Relaxed crystal structures

Sc23WSe24S24 (P1), relaxed in r2SCAN:
{"group": "P1", "cell": {"a": 11.45, "b": 12.253, "c": 13.093, "alpha": 114.94, "beta": 113.59, "gamma": 81.35}, "sites": [["W", "1a", 0.9712, 0.1478, 0.1556], ["Sc", "1a", 0.7838, 0.6099, 0.6028], ["Sc", "1a", 0.7966, 0.3051, 0.6385], ["Sc", "1a", 0.6153, 0.7747, 0.1102], ["Sc", "1a", 0.6308, 0.4742, 0.1508], ["Sc", "1a", 0.4502, 0.9422, 0.6032], ["Sc", "1a", 0.463, 0.6394, 0.6411], ["Sc", "1a", 0.2864, 0.1126, 0.1095], ["Sc", "1a", 0.2989, 0.8065, 0.1513], ["Sc", "1a", 0.1185, 0.277, 0.6042], ["Sc", "1a", 0.1297, 0.9725, 0.6411], ["Sc", "1a", 0.9547, 0.4465, 0.1088], ["Sc", "1a", 0.208, 0.3883, 0.3903], ["Sc", "1a", 0.0356, 0.8622, 0.8616], ["Sc", "1a", 0.0478, 0.5567, 0.8901], ["Sc", "1a", 0.8731, 0.0228, 0.3591], ["Sc", "1a", 0.8732, 0.7197, 0.3911], ["Sc", "1a", 0.7031, 0.1926, 0.8592], ["Sc", "1a", 0.7162, 0.8898, 0.892], ["Sc", "1a", 0.5409, 0.3601, 0.3588], ["Sc", "1a", 0.5411, 0.0552, 0.3911], ["Sc", "1a", 0.3695, 0.5276, 0.8609], ["Sc", "1a", 0.3826, 0.2223, 0.8903], ["Sc", "1a", 0.2078, 0.6937, 0.3599], ["Se", "1a", 0.7702, 0.4449, 0.3644], ["Se", "1a", 0.9746, 0.3052, 0.3751], ["Se", "1a", 0.5866, 0.6116, 0.863], ["Se", "1a", 0.8303, 0.473, 0.8881], ["Se", "1a", 0.4369, 0.7775, 0.3687], ["Se", "1a", 0.6441, 0.6399, 0.385], ["Se", "1a", 0.2531, 0.9449, 0.8634], ["Se", "1a", 0.4972, 0.8069, 0.8902], ["Se", "1a", 0.0992, 0.1077, 0.3569], ["Se", "1a", 0.3115, 0.971, 0.3811], ["Se", "1a", 0.92, 0.2778, 0.8605], ["Se", "1a", 0.1637, 0.1398, 0.8881], ["Se", "1a", 0.0031, 0.6972, 0.6115], ["Se", "1a", 0.2443, 0.5569, 0.6408], ["Se", "1a", 0.833, 0.8538, 0.1107], ["Se", "1a", 0.0779, 0.7178, 0.1397], ["Se", "1a", 0.671, 0.0299, 0.6133], ["Se", "1a", 0.9113, 0.8922, 0.6439], ["Se", "1a", 0.5055, 0.1914, 0.1095], ["Se", "1a", 0.7675, 0.056, 0.1416], ["Se", "1a", 0.3366, 0.3624, 0.6109], ["Se", "1a", 0.5786, 0.224, 0.6397], ["Se", "1a", 0.1734, 0.5244, 0.1094], ["Se", "1a", 0.4108, 0.3843, 0.1387], ["S", "1a", 0.8076, 0.2961, 0.0927], ["S", "1a", 0.952, 0.446, 0.6575], ["S", "1a", 0.6331, 0.4699, 0.5892], ["S", "1a", 0.7818, 0.6103, 0.1603], ["S", "1a", 0.4622, 0.6341, 0.0921], ["S", "1a", 0.6183, 0.7805, 0.6613], ["S", "1a", 0.2989, 0.8036, 0.5906], ["S", "1a", 0.4475, 0.9453, 0.1602], ["S", "1a", 0.1243, 0.9792, 0.0943], ["S", "1a", 0.2841, 0.1131, 0.6578], ["S", "1a", 0.967, 0.1369, 0.5887], ["S", "1a", 0.116, 0.2787, 0.1591], ["S", "1a", 0.0497, 0.555, 0.3392], ["S", "1a", 0.2026, 0.7014, 0.9163], ["S", "1a", 0.8809, 0.7198, 0.8379], ["S", "1a", 0.0315, 0.8589, 0.4111], ["S", "1a", 0.7143, 0.8871, 0.3408], ["S", "1a", 0.8769, 0.0395, 0.9258], ["S", "1a", 0.5486, 0.0515, 0.8378], ["S", "1a", 0.6991, 0.1919, 0.4081], ["S", "1a", 0.3829, 0.2223, 0.3397], ["S", "1a", 0.5406, 0.3645, 0.9168], ["S", "1a", 0.215, 0.3854, 0.837], ["S", "1a", 0.366, 0.527, 0.4107]]}

Sc23TcSe24S24 (P1), relaxed in r2SCAN:
{"group": "P1", "cell": {"a": 11.493, "b": 12.318, "c": 13.217, "alpha": 115.93, "beta": 113.55, "gamma": 80.87}, "sites": [["Tc", "1a", 0.9527, 0.1511, 0.1231], ["Sc", "1a", 0.7871, 0.609, 0.6081], ["Sc", "1a", 0.7976, 0.3067, 0.639], ["Sc", "1a", 0.6139, 0.7761, 0.1102], ["Sc", "1a", 0.629, 0.4749, 0.143], ["Sc", "1a", 0.4536, 0.9414, 0.61], ["Sc", "1a", 0.4653, 0.6421, 0.6429], ["Sc", "1a", 0.2776, 0.1106, 0.1071], ["Sc", "1a", 0.2937, 0.8084, 0.1456], ["Sc", "1a", 0.1189, 0.2697, 0.6089], ["Sc", "1a", 0.1303, 0.9726, 0.644], ["Sc", "1a", 0.9545, 0.4479, 0.1059], ["Sc", "1a", 0.2154, 0.3903, 0.3878], ["Sc", "1a", 0.0379, 0.8607, 0.8608], ["Sc", "1a", 0.0485, 0.5565, 0.8909], ["Sc", "1a", 0.8706, 0.0229, 0.3599], ["Sc", "1a", 0.8796, 0.7223, 0.392], ["Sc", "1a", 0.6999, 0.1955, 0.8531], ["Sc", "1a", 0.7197, 0.8943, 0.8964], ["Sc", "1a", 0.5361, 0.358, 0.3565], ["Sc", "1a", 0.5464, 0.0565, 0.3904], ["Sc", "1a", 0.3677, 0.5257, 0.8573], ["Sc", "1a", 0.3826, 0.2235, 0.8936], ["Sc", "1a", 0.2035, 0.6922, 0.3583], ["Se", "1a", 0.754, 0.4405, 0.3585], ["Se", "1a", 1.0008, 0.2898, 0.3638], ["Se", "1a", 0.5849, 0.6136, 0.8631], ["Se", "1a", 0.8303, 0.4762, 0.887], ["Se", "1a", 0.4223, 0.7764, 0.3638], ["Se", "1a", 0.6628, 0.6361, 0.3885], ["Se", "1a", 0.2529, 0.9448, 0.8638], ["Se", "1a", 0.4987, 0.8098, 0.8896], ["Se", "1a", 0.0933, 0.1085, 0.3808], ["Se", "1a", 0.3302, 0.9713, 0.3899], ["Se", "1a", 0.9186, 0.2803, 0.8588], ["Se", "1a", 0.1622, 0.1393, 0.8867], ["Se", "1a", 0.0035, 0.6931, 0.6111], ["Se", "1a", 0.2468, 0.5565, 0.6373], ["Se", "1a", 0.8284, 0.8576, 0.1138], ["Se", "1a", 0.0786, 0.7208, 0.1395], ["Se", "1a", 0.6688, 0.0286, 0.6119], ["Se", "1a", 0.9123, 0.8882, 0.6402], ["Se", "1a", 0.4992, 0.1901, 0.11], ["Se", "1a", 0.782, 0.0651, 0.1375], ["Se", "1a", 0.3336, 0.3607, 0.611], ["Se", "1a", 0.5784, 0.2236, 0.6353], ["Se", "1a", 0.174, 0.5273, 0.1108], ["Se", "1a", 0.4135, 0.3863, 0.1376], ["S", "1a", 0.8006, 0.304, 0.0845], ["S", "1a", 0.9536, 0.444, 0.6565], ["S", "1a", 0.6325, 0.47, 0.5885], ["S", "1a", 0.7827, 0.6132, 0.1603], ["S", "1a", 0.4608, 0.635, 0.0901], ["S", "1a", 0.621, 0.7812, 0.6631], ["S", "1a", 0.2986, 0.8028, 0.5904], ["S", "1a", 0.4466, 0.9457, 0.1598], ["S", "1a", 0.1199, 0.9787, 0.0937], ["S", "1a", 0.2864, 0.1109, 0.6638], ["S", "1a", 0.9619, 0.1339, 0.5916], ["S", "1a", 0.1153, 0.2822, 0.1533], ["S", "1a", 0.048, 0.5528, 0.3378], ["S", "1a", 0.2017, 0.6994, 0.9132], ["S", "1a", 0.8827, 0.7219, 0.8405], ["S", "1a", 0.0348, 0.8612, 0.4123], ["S", "1a", 0.7127, 0.8856, 0.3415], ["S", "1a", 0.8731, 0.0378, 0.908], ["S", "1a", 0.5522, 0.0553, 0.8417], ["S", "1a", 0.7013, 0.1931, 0.4059], ["S", "1a", 0.3796, 0.2205, 0.3384], ["S", "1a", 0.5357, 0.3646, 0.9109], ["S", "1a", 0.216, 0.3865, 0.8407], ["S", "1a", 0.3706, 0.5307, 0.4105]]}

Sc24CrSe23S24 (P1), relaxed in r2SCAN:
{"group": "P1", "cell": {"a": 11.483, "b": 12.211, "c": 13.044, "alpha": 114.51, "beta": 113.19, "gamma": 82.13}, "sites": [["Sc", "1a", 0.9641, 0.1398, 0.1413], ["Sc", "1a", 0.774, 0.6123, 0.5994], ["Sc", "1a", 0.7859, 0.3128, 0.6252], ["Sc", "1a", 0.611, 0.7853, 0.0957], ["Sc", "1a", 0.6013, 0.4813, 0.1129], ["Sc", "1a", 0.4348, 0.9407, 0.577], ["Sc", "1a", 0.4499, 0.6437, 0.6241], ["Sc", "1a", 0.2742, 0.1142, 0.0948], ["Sc", "1a", 0.288, 0.8109, 0.1374], ["Sc", "1a", 0.1031, 0.2747, 0.5787], ["Sc", "1a", 0.1183, 0.9773, 0.6248], ["Sc", "1a", 0.9398, 0.4521, 0.0984], ["Sc", "1a", 0.1891, 0.3924, 0.3722], ["Sc", "1a", 0.0251, 0.8657, 0.8438], ["Sc", "1a", 0.0371, 0.5594, 0.8731], ["Sc", "1a", 0.8702, 0.0275, 0.3399], ["Sc", "1a", 0.8729, 0.7247, 0.3748], ["Sc", "1a", 0.6861, 0.1919, 0.8433], ["Sc", "1a", 0.7033, 0.8915, 0.8715], ["Sc", "1a", 0.5104, 0.3816, 0.3458], ["Sc", "1a", 0.536, 0.064, 0.3729], ["Sc", "1a", 0.3522, 0.5335, 0.8389], ["Sc", "1a", 0.3648, 0.2289, 0.8693], ["Sc", "1a", 0.205, 0.7134, 0.3424], ["Cr", "1a", 0.7361, 0.2916, 0.25], ["Se", "1a", 0.9644, 0.3216, 0.3686], ["Se", "1a", 0.5723, 0.6164, 0.8441], ["Se", "1a", 0.8179, 0.4754, 0.8716], ["Se", "1a", 0.4289, 0.7628, 0.3431], ["Se", "1a", 0.6885, 0.5206, 0.3503], ["Se", "1a", 0.2426, 0.9487, 0.8459], ["Se", "1a", 0.4875, 0.8121, 0.8741], ["Se", "1a", 0.1054, 0.1076, 0.3536], ["Se", "1a", 0.2826, 0.9609, 0.3608], ["Se", "1a", 0.8999, 0.2796, 0.8476], ["Se", "1a", 0.1531, 0.1429, 0.8741], ["Se", "1a", -0.012, 0.6972, 0.5941], ["Se", "1a", 0.2306, 0.5636, 0.6232], ["Se", "1a", 0.8306, 0.8532, 0.0912], ["Se", "1a", 0.0607, 0.7173, 0.1155], ["Se", "1a", 0.6542, 0.0311, 0.5913], ["Se", "1a", 0.8979, 0.8913, 0.6203], ["Se", "1a", 0.5036, 0.2132, 0.1024], ["Se", "1a", 0.7408, 0.0574, 0.1263], ["Se", "1a", 0.3208, 0.3693, 0.591], ["Se", "1a", 0.567, 0.2254, 0.6155], ["Se", "1a", 0.1543, 0.5236, 0.0874], ["Se", "1a", 0.3834, 0.3938, 0.1115], ["S", "1a", 0.7787, 0.3104, 0.0859], ["S", "1a", 0.9375, 0.4511, 0.6401], ["S", "1a", 0.6158, 0.4729, 0.5764], ["S", "1a", 0.768, 0.6175, 0.1448], ["S", "1a", 0.4512, 0.6438, 0.0716], ["S", "1a", 0.6076, 0.7804, 0.6379], ["S", "1a", 0.2857, 0.8078, 0.5741], ["S", "1a", 0.439, 0.9528, 0.1462], ["S", "1a", 0.1218, 0.9728, 0.0752], ["S", "1a", 0.2721, 0.1167, 0.6407], ["S", "1a", 0.9493, 0.1395, 0.5708], ["S", "1a", 0.1016, 0.2835, 0.1433], ["S", "1a", 0.0415, 0.566, 0.3235], ["S", "1a", 0.1911, 0.7038, 0.8979], ["S", "1a", 0.8713, 0.7246, 0.826], ["S", "1a", 0.0229, 0.8658, 0.3938], ["S", "1a", 0.7078, 0.8943, 0.3258], ["S", "1a", 0.8586, 0.0377, 0.9008], ["S", "1a", 0.5312, 0.052, 0.8178], ["S", "1a", 0.6926, 0.2141, 0.3871], ["S", "1a", 0.3694, 0.2252, 0.3229], ["S", "1a", 0.5211, 0.3659, 0.886], ["S", "1a", 0.1987, 0.3878, 0.8146], ["S", "1a", 0.3473, 0.5346, 0.3938]]}

Sc24CrSe24S23 (P1), relaxed in r2SCAN:
{"group": "P1", "cell": {"a": 11.306, "b": 12.097, "c": 13.067, "alpha": 112.11, "beta": 113.42, "gamma": 84.89}, "sites": [["Sc", "1a", 0.9641, 0.1398, 0.1413], ["Sc", "1a", 0.8074, 0.6145, 0.6021], ["Sc", "1a", 0.82, 0.3051, 0.6462], ["Sc", "1a", 0.6548, 0.8084, 0.1229], ["Sc", "1a", 0.6514, 0.4867, 0.1542], ["Sc", "1a", 0.4891, 0.9254, 0.5953], ["Sc", "1a", 0.4837, 0.6297, 0.6391], ["Sc", "1a", 0.3061, 0.1231, 0.111], ["Sc", "1a", 0.3125, 0.7985, 0.1485], ["Sc", "1a", 0.1322, 0.3201, 0.6042], ["Sc", "1a", 0.1756, 0.976, 0.6576], ["Sc", "1a", 0.9866, 0.4719, 0.1182], ["Sc", "1a", 0.2243, 0.3755, 0.3783], ["Sc", "1a", 0.0896, 0.8526, 0.8649], ["Sc", "1a", 0.0666, 0.5479, 0.8995], ["Sc", "1a", 0.9138, 0.0467, 0.3768], ["Sc", "1a", 0.8985, 0.7261, 0.388], ["Sc", "1a", 0.738, 0.2502, 0.8758], ["Sc", "1a", 0.7484, 0.8329, 0.8871], ["Sc", "1a", 0.5639, 0.3748, 0.3647], ["Sc", "1a", 0.5612, 0.0521, 0.3901], ["Sc", "1a", 0.4105, 0.5526, 0.8764], ["Sc", "1a", 0.3878, 0.2641, 0.9188], ["Sc", "1a", 0.2323, 0.7057, 0.3597], ["Se", "1a", 0.7948, 0.4549, 0.3702], ["Se", "1a", 0.9867, 0.3082, 0.3777], ["Se", "1a", 0.6436, 0.6251, 0.871], ["Se", "1a", 0.8258, 0.4724, 0.8871], ["Se", "1a", 0.4716, 0.7884, 0.3715], ["Se", "1a", 0.6663, 0.6453, 0.3861], ["Se", "1a", 0.3019, 0.955, 0.8778], ["Se", "1a", 0.506, 0.8202, 0.8906], ["Se", "1a", 0.1362, 0.1291, 0.3709], ["Se", "1a", 0.3305, 0.9771, 0.3931], ["Se", "1a", 0.9726, 0.2899, 0.8705], ["Se", "1a", 0.1705, 0.1406, 0.885], ["Se", "1a", 0.0281, 0.7068, 0.6097], ["Se", "1a", 0.2661, 0.5573, 0.6519], ["Se", "1a", 0.8896, 0.8807, 0.1276], ["Se", "1a", 0.0761, 0.725, 0.1373], ["Se", "1a", 0.7012, 0.0459, 0.6178], ["Se", "1a", 0.9531, 0.9029, 0.6628], ["Se", "1a", 0.5384, 0.2047, 0.1146], ["Se", "1a", 0.7382, 0.0542, 0.1488], ["Se", "1a", 0.3651, 0.3707, 0.6085], ["Se", "1a", 0.5981, 0.2297, 0.6442], ["Se", "1a", 0.2267, 0.5459, 0.1271], ["Se", "1a", 0.41, 0.4045, 0.1414], ["Cr", "1a", 0.5943, 0.0524, -0.057], ["S", "1a", 0.9709, 0.4588, 0.6654], ["S", "1a", 0.655, 0.4696, 0.591], ["S", "1a", 0.8074, 0.6293, 0.1651], ["S", "1a", 0.4976, 0.6554, 0.1004], ["S", "1a", 0.6461, 0.7773, 0.661], ["S", "1a", 0.3241, 0.7983, 0.5893], ["S", "1a", 0.4624, 0.9516, 0.165], ["S", "1a", 0.1336, 0.9787, 0.0765], ["S", "1a", 0.4397, 0.0889, 0.7637], ["S", "1a", 1.0269, 0.1488, 0.6029], ["S", "1a", 0.1285, 0.2808, 0.1551], ["S", "1a", 0.0759, 0.5605, 0.3439], ["S", "1a", 0.2298, 0.6967, 0.9195], ["S", "1a", 0.9175, 0.712, 0.8364], ["S", "1a", 0.0664, 0.8758, 0.4262], ["S", "1a", 0.748, 0.8999, 0.3503], ["S", "1a", 0.7924, 0.0467, 0.9113], ["S", "1a", 0.8253, 0.3266, 1.1004], ["S", "1a", 0.7288, 0.2012, 0.4217], ["S", "1a", 0.4069, 0.2241, 0.3386], ["S", "1a", 0.559, 0.3869, 0.9239], ["S", "1a", 0.2388, 0.4012, 0.8374], ["S", "1a", 0.3879, 0.5306, 0.4131]]}

MnSc24Se24S23 (P1), relaxed in r2SCAN:
{"group": "P1", "cell": {"a": 11.427, "b": 12.173, "c": 13.073, "alpha": 111.7, "beta": 113.11, "gamma": 85.38}, "sites": [["Sc", "1a", 0.9641, 0.1398, 0.1413], ["Sc", "1a", 0.7792, 0.6222, 0.6031], ["Sc", "1a", 0.7869, 0.2857, 0.6334], ["Sc", "1a", 0.6107, 0.8336, 0.1164], ["Sc", "1a", 0.6543, 0.4834, 0.1525], ["Sc", "1a", 0.4649, 0.9815, 0.6137], ["Sc", "1a", 0.4365, 0.6444, 0.626], ["Sc", "1a", 0.2861, 0.1229, 0.1074], ["Sc", "1a", 0.2888, 0.8211, 0.1491], ["Sc", "1a", 0.1319, 0.3142, 0.6161], ["Sc", "1a", 0.1263, 0.9893, 0.6439], ["Sc", "1a", 0.9679, 0.4339, 0.1017], ["Sc", "1a", 0.2247, 0.3398, 0.385], ["Sc", "1a", 0.0314, 0.876, 0.8615], ["Sc", "1a", 0.0446, 0.5602, 0.8839], ["Sc", "1a", 0.8883, 0.0523, 0.3743], ["Sc", "1a", 0.8579, 0.7668, 0.4202], ["Sc", "1a", 0.7064, 0.2039, 0.8553], ["Sc", "1a", 0.7058, 0.881, 0.8728], ["Sc", "1a", 0.5613, 0.3536, 0.357], ["Sc", "1a", 0.5413, 0.0516, 0.4001], ["Sc", "1a", 0.3893, 0.5433, 0.8749], ["Sc", "1a", 0.3831, 0.2338, 0.8851], ["Sc", "1a", 0.223, 0.7667, 0.3813], ["Se", "1a", 0.7628, 0.4612, 0.37], ["Se", "1a", 0.9986, 0.3429, 0.3944], ["Se", "1a", 0.5881, 0.636, 0.8473], ["Se", "1a", 0.83, 0.4854, 0.9033], ["Se", "1a", 0.4501, 0.8057, 0.371], ["Se", "1a", 0.6405, 0.6385, 0.379], ["Se", "1a", 0.2477, 0.9602, 0.8618], ["Se", "1a", 0.4888, 0.8192, 0.8865], ["Se", "1a", 0.1235, 0.1291, 0.3709], ["Se", "1a", 0.2897, 0.9824, 0.3808], ["Se", "1a", 0.9268, 0.2997, 0.8663], ["Se", "1a", 0.1648, 0.1511, 0.8892], ["Se", "1a", 0.004, 0.6941, 0.5947], ["Se", "1a", 0.2397, 0.5619, 0.6646], ["Se", "1a", 0.8375, 0.8697, 0.1038], ["Se", "1a", 0.0781, 0.7266, 0.1463], ["Se", "1a", 0.7176, 0.0537, 0.6301], ["Se", "1a", 0.8892, 0.9146, 0.6423], ["Se", "1a", 0.5037, 0.2057, 0.1052], ["Se", "1a", 0.7506, 0.059, 0.1528], ["Se", "1a", 0.3638, 0.3879, 0.6257], ["Se", "1a", 0.5513, 0.2228, 0.6304], ["Se", "1a", 0.1754, 0.543, 0.1043], ["Se", "1a", 0.4279, 0.3996, 0.1513], ["Mn", "1a", 1.046, 0.5534, 0.4213], ["S", "1a", 0.9338, 0.4504, 0.6603], ["S", "1a", 0.6006, 0.4835, 0.5654], ["S", "1a", 0.8019, 0.3008, 0.0864], ["S", "1a", 0.5106, 0.6534, 0.099], ["S", "1a", 0.6068, 0.7876, 0.6509], ["S", "1a", 0.3068, 0.8381, 0.6027], ["S", "1a", 0.4457, 0.9666, 0.1661], ["S", "1a", 0.1282, 0.9765, 0.0887], ["S", "1a", 0.2848, 0.1345, 0.6626], ["S", "1a", 0.9773, 0.1591, 0.5958], ["S", "1a", 0.1244, 0.2827, 0.1583], ["S", "1a", -0.1129, 0.5954, 0.2442], ["S", "1a", 0.2084, 0.7131, 0.9242], ["S", "1a", 0.8795, 0.7234, 0.8319], ["S", "1a", 0.0313, 0.8847, 0.4179], ["S", "1a", 0.7154, 0.9096, 0.3428], ["S", "1a", 0.8683, 0.038, 0.9142], ["S", "1a", 0.551, 0.0622, 0.8392], ["S", "1a", 0.7032, 0.197, 0.4101], ["S", "1a", 0.3928, 0.2166, 0.3364], ["S", "1a", 0.5489, 0.3806, 0.9213], ["S", "1a", 0.2221, 0.3994, 0.8443], ["S", "1a", 0.2536, 0.5572, 0.4037]]}

NiSc24Se24S23 (P1), relaxed in r2SCAN:
{"group": "P1", "cell": {"a": 11.553, "b": 12.257, "c": 13.06, "alpha": 114.41, "beta": 113.13, "gamma": 82.17}, "sites": [["Sc", "1a", 0.9641, 0.1398, 0.1413], ["Sc", "1a", 0.775, 0.6397, 0.6104], ["Sc", "1a", 0.7859, 0.329, 0.6285], ["Sc", "1a", 0.6149, 0.7988, 0.1064], ["Sc", "1a", 0.5953, 0.5151, 0.1434], ["Sc", "1a", 0.4368, 0.9608, 0.6036], ["Sc", "1a", 0.4523, 0.6585, 0.6303], ["Sc", "1a", 0.2585, 0.1376, 0.1048], ["Sc", "1a", 0.2824, 0.8264, 0.1405], ["Sc", "1a", 0.1116, 0.2972, 0.6058], ["Sc", "1a", 0.1123, 0.9935, 0.6338], ["Sc", "1a", 0.9619, 0.4989, 0.1046], ["Sc", "1a", 0.2051, 0.411, 0.3806], ["Sc", "1a", 0.0199, 0.8827, 0.8494], ["Sc", "1a", 0.0347, 0.579, 0.8876], ["Sc", "1a", 0.8551, 0.0484, 0.3469], ["Sc", "1a", 0.859, 0.7376, 0.3821], ["Sc", "1a", 0.6912, 0.1923, 0.8353], ["Sc", "1a", 0.7114, 0.9103, 0.9007], ["Sc", "1a", 0.5382, 0.3893, 0.341], ["Sc", "1a", 0.529, 0.0795, 0.378], ["Sc", "1a", 0.3449, 0.5676, 0.8494], ["Sc", "1a", 0.3634, 0.2433, 0.8869], ["Sc", "1a", 0.1896, 0.7197, 0.3522], ["Se", "1a", 0.7215, 0.3719, 0.2357], ["Se", "1a", 0.9994, 0.3212, 0.3883], ["Se", "1a", 0.5702, 0.6277, 0.8504], ["Se", "1a", 0.8145, 0.4934, 0.8738], ["Se", "1a", 0.4121, 0.7987, 0.3591], ["Se", "1a", 0.6603, 0.6325, 0.3866], ["Se", "1a", 0.2327, 0.9656, 0.8522], ["Se", "1a", 0.4877, 0.8243, 0.8895], ["Se", "1a", 0.0854, 0.1274, 0.3636], ["Se", "1a", 0.3136, 0.9898, 0.3827], ["Se", "1a", 0.9026, 0.3042, 0.8678], ["Se", "1a", 0.1397, 0.1568, 0.8775], ["Se", "1a", -0.0088, 0.7154, 0.6068], ["Se", "1a", 0.2336, 0.5777, 0.6271], ["Se", "1a", 0.8364, 0.872, 0.113], ["Se", "1a", 0.0298, 0.731, 0.1258], ["Se", "1a", 0.6499, 0.0451, 0.6005], ["Se", "1a", 0.8935, 0.9046, 0.6285], ["Se", "1a", 0.4624, 0.2022, 0.0941], ["Se", "1a", 0.7399, 0.0979, 0.1255], ["Se", "1a", 0.3302, 0.388, 0.6116], ["Se", "1a", 0.5694, 0.2431, 0.6296], ["Se", "1a", 0.1775, 0.5538, 0.1065], ["Se", "1a", 0.3731, 0.3978, 0.1218], ["Ni", "1a", 0.6306, 0.2309, 0.0356], ["S", "1a", 0.943, 0.47, 0.6535], ["S", "1a", 0.6226, 0.4888, 0.5752], ["S", "1a", 0.7666, 0.6274, 0.151], ["S", "1a", 0.4444, 0.6656, 0.0804], ["S", "1a", 0.6072, 0.8047, 0.662], ["S", "1a", 0.2837, 0.8231, 0.5844], ["S", "1a", 0.4306, 0.9668, 0.1525], ["S", "1a", 0.1178, 0.9825, 0.0841], ["S", "1a", 0.2738, 0.1324, 0.6572], ["S", "1a", 0.9505, 0.1587, 0.5821], ["S", "1a", 0.0844, 0.3021, 0.1507], ["S", "1a", 0.0367, 0.5762, 0.3323], ["S", "1a", 0.1839, 0.723, 0.9055], ["S", "1a", 0.8708, 0.7428, 0.8394], ["S", "1a", 0.0171, 0.8824, 0.4057], ["S", "1a", 0.7009, 0.9093, 0.334], ["S", "1a", 0.8601, 0.0524, 0.9066], ["S", "1a", 0.5391, 0.0698, 0.8429], ["S", "1a", 0.6877, 0.2166, 0.3981], ["S", "1a", 0.3727, 0.2506, 0.3317], ["S", "1a", 0.5609, 0.3595, 0.9329], ["S", "1a", 0.2128, 0.4131, 0.8357], ["S", "1a", 0.3574, 0.5548, 0.402]]}

Sc23ReSe24S24 (P1), relaxed in r2SCAN:
{"group": "P1", "cell": {"a": 11.482, "b": 12.346, "c": 13.253, "alpha": 116.24, "beta": 113.54, "gamma": 80.74}, "sites": [["Re", "1a", 0.9525, 0.1509, 0.1186], ["Sc", "1a", 0.7874, 0.6086, 0.6079], ["Sc", "1a", 0.7973, 0.3065, 0.6385], ["Sc", "1a", 0.6136, 0.7764, 0.1103], ["Sc", "1a", 0.6298, 0.4747, 0.1432], ["Sc", "1a", 0.4546, 0.9408, 0.6106], ["Sc", "1a", 0.4661, 0.6432, 0.6435], ["Sc", "1a", 0.2762, 0.1112, 0.1066], ["Sc", "1a", 0.2949, 0.8061, 0.1471], ["Sc", "1a", 0.1198, 0.2681, 0.615], ["Sc", "1a", 0.1297, 0.9719, 0.6441], ["Sc", "1a", 0.955, 0.4514, 0.105], ["Sc", "1a", 0.217, 0.3919, 0.3876], ["Sc", "1a", 0.0367, 0.8605, 0.8593], ["Sc", "1a", 0.0485, 0.5572, 0.8914], ["Sc", "1a", 0.8694, 0.0216, 0.358], ["Sc", "1a", 0.8798, 0.7226, 0.3919], ["Sc", "1a", 0.6993, 0.1961, 0.8512], ["Sc", "1a", 0.7217, 0.8964, 0.8991], ["Sc", "1a", 0.5367, 0.3577, 0.3563], ["Sc", "1a", 0.5455, 0.0564, 0.3898], ["Sc", "1a", 0.3675, 0.526, 0.8574], ["Sc", "1a", 0.3838, 0.2235, 0.8948], ["Sc", "1a", 0.204, 0.6928, 0.3582], ["Se", "1a", 0.7547, 0.4392, 0.358], ["Se", "1a", 1.0038, 0.2846, 0.3547], ["Se", "1a", 0.5837, 0.6139, 0.8629], ["Se", "1a", 0.83, 0.4774, 0.8865], ["Se", "1a", 0.4237, 0.7762, 0.3648], ["Se", "1a", 0.6636, 0.6351, 0.3883], ["Se", "1a", 0.2523, 0.9447, 0.8641], ["Se", "1a", 0.4981, 0.8101, 0.8888], ["Se", "1a", 0.0937, 0.1103, 0.3868], ["Se", "1a", 0.3298, 0.9705, 0.39], ["Se", "1a", 0.9183, 0.2815, 0.8579], ["Se", "1a", 0.1623, 0.1393, 0.8866], ["Se", "1a", 0.0039, 0.6927, 0.6112], ["Se", "1a", 0.2467, 0.5567, 0.6363], ["Se", "1a", 0.8253, 0.8555, 0.113], ["Se", "1a", 0.0776, 0.721, 0.1398], ["Se", "1a", 0.6679, 0.029, 0.6111], ["Se", "1a", 0.9115, 0.8872, 0.6384], ["Se", "1a", 0.4989, 0.1891, 0.1097], ["Se", "1a", 0.7872, 0.0692, 0.138], ["Se", "1a", 0.3306, 0.3605, 0.6114], ["Se", "1a", 0.5775, 0.224, 0.6343], ["Se", "1a", 0.1759, 0.5284, 0.1113], ["Se", "1a", 0.4144, 0.3857, 0.1379], ["S", "1a", 0.8024, 0.3056, 0.0829], ["S", "1a", 0.9545, 0.4429, 0.6561], ["S", "1a", 0.6328, 0.47, 0.5884], ["S", "1a", 0.7823, 0.6134, 0.1603], ["S", "1a", 0.4608, 0.6346, 0.0904], ["S", "1a", 0.6222, 0.7818, 0.6641], ["S", "1a", 0.2986, 0.8029, 0.5905], ["S", "1a", 0.444, 0.945, 0.1593], ["S", "1a", 0.1155, 0.983, 0.0942], ["S", "1a", 0.2869, 0.1101, 0.665], ["S", "1a", 0.9598, 0.1321, 0.5916], ["S", "1a", 0.1148, 0.2839, 0.1514], ["S", "1a", 0.0483, 0.5534, 0.3373], ["S", "1a", 0.2017, 0.7005, 0.9145], ["S", "1a", 0.8829, 0.7221, 0.8406], ["S", "1a", 0.035, 0.8613, 0.4123], ["S", "1a", 0.7117, 0.8854, 0.3415], ["S", "1a", 0.8728, 0.0377, 0.9038], ["S", "1a", 0.5534, 0.0562, 0.8425], ["S", "1a", 0.701, 0.1924, 0.4051], ["S", "1a", 0.379, 0.221, 0.338], ["S", "1a", 0.5356, 0.3649, 0.9108], ["S", "1a", 0.2174, 0.3876, 0.8441], ["S", "1a", 0.3722, 0.5317, 0.4107]]}
